Relaxed point defects in Ag2HgSiSeS3 (Cm)

Each is one defect in a periodic cell, named by the atoms that it adds and removes. Nearby atoms may have rearranged, and its site needn't be the most stable one. Unless it was free, the lattice is the bulk crystal's, which may come from another functional.

Bi in place of one S atom (Ag12BiHg6S17Se6Si6, charge -1), loosely relaxed in r2SCAN:
48
Lattice="8.0007 -3.9468 -5.8013 -8.0823 3.9468 -5.8618 8.0415 7.8936 0.0302" pbc="T T T"
Bi 2.248 2.256 -10.696
S 5.912 6.169 -10.034
Hg 1.483 0.222 -9.098
Si 1.82 4.041 -8.826
Si 5.806 7.872 -8.731
Hg 5.699 3.939 -8.627
S 4.085 0.026 -7.681
S 0.083 3.986 -7.554
S 8.158 3.866 -7.538
S 4.08 7.931 -7.499
Se -4.496 3.981 -7.375
Se -0.437 7.978 -7.354
Se 11.645 3.925 -7.313
Se 7.559 7.798 -7.267
Se 7.55 -0.197 -7.215
Se 3.513 4.049 -7.223
Ag -3.149 6.16 -6.051
Ag 4.212 -1.722 -5.941
Ag 4.088 1.756 -5.877
Ag 0.09 2.105 -5.888
Ag 0.197 5.831 -5.896
Ag 7.87 -2.55 -5.793
Ag 8.11 2.011 -5.828
Ag 8.266 5.627 -5.791
Ag 12.043 1.75 -5.745
Ag 4.092 6.2 -5.693
Ag 4.004 9.729 -5.727
Ag -0.019 10.204 -5.727
S -1.996 2.305 -4.362
S 6.132 5.641 -4.362
S 2.03 1.735 -4.317
S 6.036 2.237 -4.301
S 10.189 6.228 -4.343
S 1.945 9.502 -4.271
S 5.956 -2.269 -4.188
S 10.016 1.872 -4.19
S 2.043 6.072 -4.203
S -1.705 5.692 -4.131
Si 1.895 0.007 -3.076
Si 5.953 3.969 -3.055
Hg 5.734 7.938 -3.088
Si -2.125 3.944 -2.971
Si 1.872 7.826 -2.997
Hg 5.83 0.03 -2.866
Hg 9.86 4.097 -2.9
Hg 1.746 3.861 -2.8
S 8.137 7.745 -1.93
S 4.23 3.974 -1.813

Bi in place of one S atom (Ag12BiHg6S17Se6Si6, charge +1), loosely relaxed in r2SCAN:
48
Lattice="8.0007 -3.9468 -5.8013 -8.0823 3.9468 -5.8618 8.0415 7.8936 0.0302" pbc="T T T"
Bi 1.835 2.133 -10.671
S 6.018 6.251 -10.129
S -1.755 1.795 -9.95
Hg 1.755 0.038 -8.891
Si 1.839 4.09 -8.789
Si 5.993 7.88 -8.745
Hg 5.822 4.185 -8.592
S 4.187 7.936 -7.624
S 4.11 -0.181 -7.546
S 8.156 3.888 -7.54
S 0.14 4.08 -7.479
Se 7.609 0.101 -7.361
Se -4.46 3.761 -7.367
Se -0.413 7.918 -7.41
Se 3.579 3.991 -7.285
Se 11.61 3.97 -7.287
Se 7.678 7.751 -7.22
Ag 7.468 -2.274 -6.251
Ag -3.55 5.926 -6.172
Ag 4.026 1.716 -5.935
Ag 0.123 2.11 -5.935
Ag 12.113 1.825 -5.767
Ag 4.011 6.217 -5.784
Ag 0.093 10.034 -5.793
Ag 4.465 -1.769 -5.655
Ag 8.069 2.199 -5.667
Ag 8.195 5.581 -5.68
Ag -0.217 5.885 -5.665
Ag 4.139 9.438 -5.635
S 10.219 6.218 -4.372
S 2.047 1.72 -4.309
S -1.922 2.274 -4.331
S 5.942 2.274 -4.314
S 6.032 5.669 -4.345
S 1.931 6.14 -4.31
S 2.013 9.513 -4.286
S 10.075 1.836 -4.231
S -2.228 5.74 -4.151
Si 1.935 -0.01 -3.082
Si -2.191 3.918 -3.001
Hg 1.844 3.918 -2.97
Si 5.917 3.992 -3.033
Hg 9.887 4.076 -2.954
Si 1.876 7.837 -3.004
Hg 5.726 7.902 -3.008
Hg 5.896 0.219 -2.753
S 8.201 7.707 -1.883
S 4.203 3.99 -1.754

Bi in place of one S atom (Ag12BiHg6S17Se6Si6, charge +3), loosely relaxed in r2SCAN:
48
Lattice="8.0007 -3.9468 -5.8013 -8.0823 3.9468 -5.8618 8.0415 7.8936 0.0302" pbc="T T T"
S 1.96 2.218 -10.312
S 5.982 6.19 -10.118
Hg 1.369 0.043 -9.194
Si 1.873 3.882 -8.957
Hg 6.054 3.908 -8.988
Hg -2.215 3.971 -8.655
Hg 1.876 7.8 -8.728
Si 5.866 7.812 -8.731
S 0.214 3.945 -7.655
Se 3.763 3.605 -7.611
S 8.229 3.812 -7.569
Se 11.784 4.216 -7.464
S 4.144 7.675 -7.488
Se -4.476 3.933 -7.35
Se 7.641 7.76 -7.282
Se -0.29 8.042 -7.306
Bi 4.131 0.041 -7.052
Se 6.887 0.009 -7.121
Ag 0.091 2.101 -6.017
Ag 4.058 5.617 -5.958
Ag 0.256 5.806 -6.001
Ag 12.139 2.181 -5.862
Ag -3.912 6.066 -5.887
Ag 4.026 9.591 -5.929
Ag 7.959 -2.126 -5.768
Ag 7.967 5.531 -5.817
Ag 0.024 10.256 -5.795
Ag 8.123 2.102 -5.749
Ag 3.945 2.39 -5.328
Ag 11.911 5.581 -5.266
S -1.99 2.213 -4.553
S -1.848 5.654 -4.551
S 2.014 9.61 -4.372
S 10.13 1.669 -4.323
S 5.969 5.637 -4.292
S 2.069 6.234 -4.318
S 1.792 1.849 -4.168
S 6.111 2.272 -4.151
S 9.814 6.26 -4.202
S 6.02 -2.269 -4.115
Si -2.193 3.943 -3.378
Hg 2.454 4.068 -3.126
Hg 6.005 7.915 -3.136
Si 1.931 7.949 -3.027
Si 1.857 0.06 -2.946
Si 6.053 4.014 -2.904
S 0.101 0.126 -1.737
S 4.391 4.076 -1.546

Bi in place of one S atom (Ag12BiHg6S17Se6Si6, atomic moments summing to 0.7 μB), loosely relaxed in r2SCAN:
48
Lattice="8.0007 -3.9468 -5.8013 -8.0823 3.9468 -5.8618 8.0415 7.8936 0.0302" pbc="T T T"
Bi 1.957 2.238 -10.698
S 5.991 6.219 -10.088
Hg 1.65 0.135 -8.982
Si 1.842 4.097 -8.784
Si 5.912 7.879 -8.733
Hg 5.783 4.078 -8.628
S 4.103 -0.112 -7.614
S 4.132 7.913 -7.573
S 8.156 3.871 -7.543
S 0.124 4.059 -7.493
Se -4.47 3.783 -7.373
Se -0.422 7.939 -7.384
Se 7.595 0.022 -7.309
Se 11.63 3.943 -7.291
Se 3.569 4.012 -7.251
Se 7.625 7.77 -7.233
Ag -3.467 5.941 -6.179
Ag 7.531 -2.367 -6.141
Ag 4.036 1.713 -5.927
Ag 0.137 2.1 -5.931
Ag 4.367 -1.781 -5.782
Ag 0.07 10.089 -5.764
Ag 12.098 1.798 -5.737
Ag 8.086 2.152 -5.693
Ag 8.186 5.592 -5.733
Ag -0.045 5.857 -5.725
Ag 4.04 6.213 -5.737
Ag 4.118 9.485 -5.628
S 10.183 6.23 -4.384
S 2.053 1.731 -4.297
S -1.92 2.294 -4.342
S 5.965 2.265 -4.303
S 6.065 5.665 -4.336
S 1.989 6.125 -4.258
S 1.998 9.522 -4.264
S 10.068 1.878 -4.197
S -2.049 5.727 -4.189
S 6.141 -2.195 -4.107
Si 1.929 -0.009 -3.082
Si -2.158 3.947 -3.001
Si 5.929 3.989 -3.032
Si 1.88 7.841 -2.991
Hg 5.741 7.938 -3.03
Hg 1.822 3.907 -2.896
Hg 9.868 4.122 -2.932
Hg 5.884 0.155 -2.786
S 8.184 7.701 -1.908
S 4.217 3.992 -1.763

Bi in place of one S atom (Ag12BiHg6S17Se6Si6, charge +2, atomic moments summing to 0.7 μB), loosely relaxed in r2SCAN:
48
Lattice="8.0007 -3.9468 -5.8013 -8.0823 3.9468 -5.8618 8.0415 7.8936 0.0302" pbc="T T T"
S 1.994 2.24 -10.264
S 6.012 6.176 -10.112
Hg 1.459 0.047 -9.135
Si 1.876 3.933 -8.932
Hg 5.935 3.885 -8.907
Si 5.887 7.833 -8.774
S 0.17 3.927 -7.688
S 8.193 3.868 -7.588
Se 3.691 3.843 -7.518
S 4.158 7.762 -7.54
Se -4.462 3.929 -7.37
Se 11.73 4.001 -7.405
Se 7.645 7.764 -7.298
Se -0.301 8.023 -7.338
Se 7.015 0.007 -7.176
Bi 4.189 -0.014 -7.098
Ag 0.201 5.783 -6.05
Ag 0.13 2.096 -6.037
Ag -3.912 6.042 -5.871
Ag 4.073 9.618 -5.902
Ag 8.042 -2.083 -5.8
Ag 12.127 1.987 -5.757
Ag 8.096 2.102 -5.822
Ag 7.981 5.564 -5.793
Ag 4.032 5.854 -5.849
Ag 0.081 10.177 -5.749
Ag 3.884 2.271 -5.405
Ag 11.941 5.609 -5.337
S -1.941 2.2 -4.543
S -1.848 5.67 -4.537
S 10.057 1.698 -4.337
S 5.984 5.672 -4.271
S 1.982 6.214 -4.324
S 2.072 9.598 -4.332
S 6.057 -2.272 -4.175
S 6.076 2.294 -4.217
S 9.848 6.254 -4.206
S 1.775 1.834 -4.143
Si -2.158 3.94 -3.372
Hg 2.412 4.066 -3.125
Si 1.923 7.915 -3.005
Hg 5.952 7.962 -3.034
Si 1.84 0.041 -2.93
Hg 5.839 0.036 -2.904
Hg 9.968 3.893 -2.886
Si 6.038 4.008 -2.94
S 0.107 0.067 -1.697
S 4.378 4.013 -1.586
